Relaxed structures: InAs0.75Sb0.25/GaSb on InAs0.75Sb0.25(001)

Each layer is strained to the substrate's lattice, and an alloy is one quasirandom cell.

Bulk InAs0.75Sb0.25, strained in its (001) plane (12 As, 16 In and 4 Sb atoms), relaxed in r2SCAN+rVV10:
32
Lattice="8.7625 0 0 0 8.7625 0 0 0 12.3901" pbc="T T T"
In 0.1 4.371 0.697
In 4.277 4.383 0.721
In 0.019 0.014 0.778
In 4.363 0 0.799
As 2.177 0.017 2.296
As 6.588 0.023 2.293
As 2.174 4.361 2.3
Sb 6.584 4.368 2.297
In 2.112 6.573 3.741
In 2.184 2.184 3.823
In 6.575 2.106 3.943
In 6.672 6.668 3.868
As 0.046 2.176 5.391
As 4.333 2.173 5.387
As 0.06 6.586 5.395
Sb 4.344 6.584 5.396
In 0.106 0.003 6.911
In 0.091 4.377 6.892
In 4.273 0.091 6.996
In 4.287 4.286 6.973
As 2.167 0.014 8.549
Sb 6.59 0.015 8.541
As 2.169 4.366 8.544
Sb 6.589 4.365 8.542
In 2.189 6.584 10.044
In 2.175 2.178 10.064
In 6.568 6.571 10.231
In 6.581 2.19 10.258
As 0.053 2.172 11.643
As 4.325 2.173 11.646
As 0.051 6.591 11.64
As 4.326 6.59 11.643

Bulk GaSb, strained in its (001) plane (GaSb), relaxed in r2SCAN+rVV10:
{"group": "I-4m2", "cell": {"a": 4.381, "c": 6.028}, "sites": [["Ga", "2a", 0, 0, 0], ["Sb", "2d", 0, 0.5, 0.75]]}

A superlattice of the two layers (18 As, 24 Ga, 24 In and 30 Sb atoms), relaxed in r2SCAN:
96
Lattice="8.7625 0 0 0 8.7625 0 0 0 36.6752" pbc="T T T"
In 0.085 4.351 0.692
In 4.293 4.382 0.738
In 4.398 0.001 0.832
In 8.75 0.03 0.792
As 2.173 0.022 2.286
As 6.594 0.029 2.349
As 2.168 4.355 2.291
Sb 6.591 4.364 2.325
In 2.113 6.574 3.74
In 2.183 2.182 3.833
In 6.682 6.661 3.9
In 6.576 2.114 3.985
As 0.054 2.177 5.416
As 4.325 2.173 5.408
As 0.073 6.585 5.414
Sb 4.34 6.581 5.405
In 0.106 0.002 6.932
In 0.093 4.378 6.914
In 4.269 0.087 7.012
In 4.282 4.286 6.992
As 2.167 0.013 8.566
Sb 6.587 0.013 8.561
As 2.168 4.368 8.562
Sb 6.586 4.366 8.561
In 2.176 2.179 10.077
In 2.188 6.584 10.059
In 6.58 2.19 10.28
In 6.567 6.571 10.255
As 0.06 2.174 11.658
As 4.318 2.175 11.663
As 0.056 6.589 11.658
As 4.318 6.589 11.661
In 0.112 4.37 13.108
In 4.261 4.384 13.131
In 0.034 0.014 13.181
In 4.347 -0.001 13.203
As 2.176 0.015 14.727
As 6.586 0.026 14.662
As 2.172 4.363 14.735
Sb 6.581 4.369 14.68
In 2.104 6.575 16.188
In 6.672 6.676 16.229
In 6.577 2.101 16.306
In 2.18 2.182 16.262
As 0.008 2.171 17.806
As 4.37 2.168 17.799
As 0.015 6.593 17.813
Sb 4.377 6.589 17.809
Ga 0.02 0.009 19.129
Ga 8.759 4.374 19.093
Ga 4.361 0.104 19.202
Ga 4.388 4.272 19.16
Sb 6.588 0.022 20.646
Sb 2.177 4.359 20.632
Sb 6.588 4.357 20.64
Sb 2.174 0.024 20.682
Ga 2.191 6.562 22.134
Ga 6.572 6.571 22.123
Ga 2.163 2.203 22.181
Ga 6.6 2.19 22.172
Sb 4.384 6.568 23.643
Sb 8.76 6.568 23.645
Sb 4.384 2.194 23.652
Sb 8.761 2.195 23.703
Ga 4.383 4.383 25.16
Ga 8.761 4.394 25.179
Ga 0 8.75 25.173
Ga 4.381 8.761 25.157
Sb 2.194 4.385 26.675
Sb 6.568 4.386 26.675
Sb 2.194 8.758 26.676
Sb 6.569 8.758 26.676
Ga 2.191 2.192 28.182
Ga 6.572 2.194 28.18
Ga 2.193 6.57 28.187
Ga 6.57 6.569 28.185
Sb 4.384 2.196 29.69
Sb 8.761 2.196 29.69
Sb 4.384 6.566 29.689
Sb 8.761 6.567 29.691
Ga 8.754 -0.001 31.19
Ga 0.003 4.382 31.213
Ga 4.379 4.384 31.207
Ga 4.391 8.759 31.182
Sb 2.196 4.385 32.725
Sb 6.568 4.385 32.715
Sb 2.196 8.758 32.669
Sb 6.568 8.758 32.707
Ga 2.207 2.161 34.195
Ga 6.56 2.189 34.214
Ga 2.191 6.601 34.213
Ga 6.572 6.573 34.235
Sb 0.012 2.163 35.667
Sb 4.374 2.166 35.723
Sb 0.01 6.598 35.722
Sb 4.371 6.598 35.727
